Relaxed structures from a DFT study of C on O's site next to interstitial H in Al2O3 (R-3c)

They can include metastable forms, forms that only their symmetry keeps from distorting, and reference structures, such as a clean host or a free molecule. Many lattices were held, and may come from another functional. Learned potentials proposed many of the starting structures, and made any amorphous part.

A supercell with the defect (76 Al, 1 C, 1 H and 113 O atoms, net moment 1 μB), relaxed in HSE06:
191
Lattice="4.7596 10.9917 -4.3321 7.1393 -9.6178 -4.3321 -11.8989 -1.374 -4.3321" pbc="T T T"
Al 0.007 0 -11.066
Al 0 -2.747 -10.586
Al -2.379 1.37 -10.578
Al 2.384 1.372 -10.593
O 1.65 -2.855 -9.751
O 4.033 -1.259 -9.754
O 1.458 0 -9.751
O -3.108 -5.386 -9.75
O -0.923 -4.122 -9.746
O -3.113 -2.862 -9.745
O -0.73 -1.264 -9.741
O -3.305 -0.006 -9.74
O 6.219 -0.001 -9.73
O -0.729 1.259 -9.739
O 4.033 1.263 -9.749
O -3.11 2.855 -9.74
O 1.652 2.857 -9.749
O -0.924 4.11 -9.747
O -3.109 5.379 -9.747
Al -4.761 -5.5 -8.911
Al 0.001 -5.496 -8.904
Al -2.383 -1.379 -8.898
Al 2.38 -1.372 -8.913
Al 7.146 -1.377 -8.901
Al -4.761 2.746 -8.899
Al 0.001 2.744 -8.903
Al 4.757 2.75 -8.903
Al -2.365 6.873 -8.915
Al -4.754 -8.246 -8.42
Al -2.379 -4.126 -8.427
Al 2.375 -4.12 -8.427
Al -4.771 0 -8.445
Al -0.008 -0.001 -8.42
Al 4.757 -0.002 -8.427
Al 9.524 0.005 -8.403
Al -2.38 4.122 -8.421
Al 2.378 4.122 -8.426
Al -4.759 8.24 -8.428
O -6.447 -2.664 -7.654
O -6.453 -0.088 -7.653
O -3.831 -9.62 -7.58
O -6.406 -8.357 -7.574
O -1.643 -8.358 -7.586
O -4.028 -6.766 -7.58
O 0.731 -6.751 -7.571
O -6.222 -5.508 -7.593
O -1.459 -5.498 -7.582
O 3.303 -5.489 -7.579
O -4.033 -4.254 -7.596
O 0.723 -4.229 -7.581
O 5.487 -4.23 -7.587
O -1.663 -2.637 -7.581
O 3.102 -2.636 -7.593
O 7.869 -2.638 -7.581
O -3.868 -1.385 -7.571
O 0.915 -1.374 -7.583
O 5.681 -1.375 -7.586
O 10.445 -1.373 -7.572
O -1.664 -0.115 -7.574
O 3.102 -0.112 -7.592
O 7.87 -0.113 -7.575
O -4.04 1.475 -7.569
O 0.726 1.486 -7.584
O 5.486 1.486 -7.583
O 10.256 1.487 -7.563
O -6.217 2.749 -7.578
O -1.459 2.748 -7.576
O 3.3 2.749 -7.586
O 8.066 2.75 -7.57
O -4.031 4.009 -7.578
O 0.727 4.014 -7.584
O 5.484 4.011 -7.578
O -6.41 5.607 -7.58
O -1.649 5.61 -7.585
O 3.104 5.607 -7.58
O -3.834 6.872 -7.586
O 0.923 6.885 -7.579
O -6.407 8.132 -7.579
O -1.641 8.139 -7.585
O -4.02 9.73 -7.592
Al -4.813 -2.818 -6.776
Al 4.753 -2.746 -6.755
Al -7.142 -6.873 -6.736
Al -2.375 -6.874 -6.74
Al 2.382 -6.851 -6.721
Al -0.012 -2.746 -6.739
Al 9.52 -2.75 -6.738
Al -7.145 1.375 -6.744
Al -2.381 1.377 -6.728
Al 2.376 1.373 -6.748
Al 7.138 1.373 -6.744
Al -4.757 5.502 -6.741
Al 0.001 5.506 -6.744
Al 4.754 5.495 -6.737
Al -2.369 9.625 -6.744
Al -4.759 -5.52 -6.257
Al -0.004 -5.494 -6.258
Al 4.764 -5.494 -6.257
Al -7.239 -1.422 -6.341
Al 2.366 -1.377 -6.27
Al 7.138 -1.381 -6.262
Al -9.517 2.749 -6.259
Al 4.757 2.749 -6.26
Al 0.001 2.756 -6.258
Al -2.377 6.876 -6.265
Al 2.38 6.875 -6.254
Al 7.138 6.86 -6.256
Al 2.4 -9.62 -6.186
Al -2.4 -1.375 -6.245
Al -4.759 2.758 -6.248
H -5.357 -0.512 -6.046
O 4.05 -9.718 -5.371
O 1.659 -8.125 -5.394
O 6.416 -8.127 -5.407
O -0.922 -6.87 -5.416
O 3.843 -6.858 -5.4
O -3.108 -5.613 -5.416
O 1.647 -5.606 -5.412
O 6.414 -5.608 -5.415
O -5.49 -4.04 -5.436
O -0.735 -4.012 -5.414
O 4.021 -4.014 -5.422
O -8.095 -2.779 -5.436
O -3.295 -2.754 -5.412
O 6.213 -2.76 -5.431
O 1.448 -2.75 -5.419
O -10.248 -1.487 -5.417
O -0.737 -1.486 -5.414
O 4.015 -1.493 -5.447
C -5.501 -1.39 -5.424
O -7.871 0.111 -5.438
O -3.071 0.135 -5.38
O 1.643 0.111 -5.424
O 6.408 0.109 -5.434
O -10.438 1.376 -5.415
O -5.67 1.419 -5.376
O -0.906 1.385 -5.408
O 3.824 1.369 -5.435
O -7.869 2.638 -5.416
O -3.101 2.646 -5.409
O 1.651 2.641 -5.42
O 6.413 2.639 -5.424
O -5.488 4.245 -5.413
O -0.728 4.24 -5.417
O 4.029 4.232 -5.415
O -3.301 5.502 -5.42
O 1.458 5.499 -5.417
O 6.215 5.492 -5.412
O -0.726 6.762 -5.418
O 4.029 6.756 -5.411
O 6.396 8.344 -5.42
O 1.666 8.355 -5.393
O 3.848 9.624 -5.405
Al 4.77 -8.23 -4.555
Al -2.386 -4.126 -4.568
Al 2.367 -4.123 -4.573
Al -9.512 0 -4.576
Al 0.001 -0.005 -4.573
Al 4.752 -0.011 -4.621
Al -2.379 4.135 -4.575
Al 2.379 4.125 -4.574
Al 4.758 8.24 -4.567
Al -4.67 0.085 -4.429
Al 2.38 -6.87 -4.078
Al -0.009 -2.753 -4.095
Al 4.74 -2.774 -4.12
Al -4.725 -2.687 -4.075
Al -7.127 1.378 -4.094
Al -2.334 1.397 -4.081
Al 2.372 1.379 -4.104
Al 0.001 5.497 -4.095
Al 4.761 5.495 -4.09
O 0.915 -4.127 -3.251
O 3.094 -2.873 -3.261
O 0.718 -1.267 -3.253
O 3.269 -0.02 -3.274
O 3.103 2.861 -3.255
O 3.104 -5.388 -3.243
O -1.647 -2.858 -3.238
O -3.984 -1.234 -3.156
O -6.197 0.033 -3.207
O -1.441 0.011 -3.232
O -3.986 1.296 -3.204
O 0.733 1.266 -3.247
O -1.637 2.874 -3.243
O 0.924 4.126 -3.25
O 3.11 5.385 -3.25
Al -2.346 -1.369 -2.373
Al 2.347 -1.403 -2.414
Al 0.01 2.754 -2.402
Al 0.006 0.011 -1.921
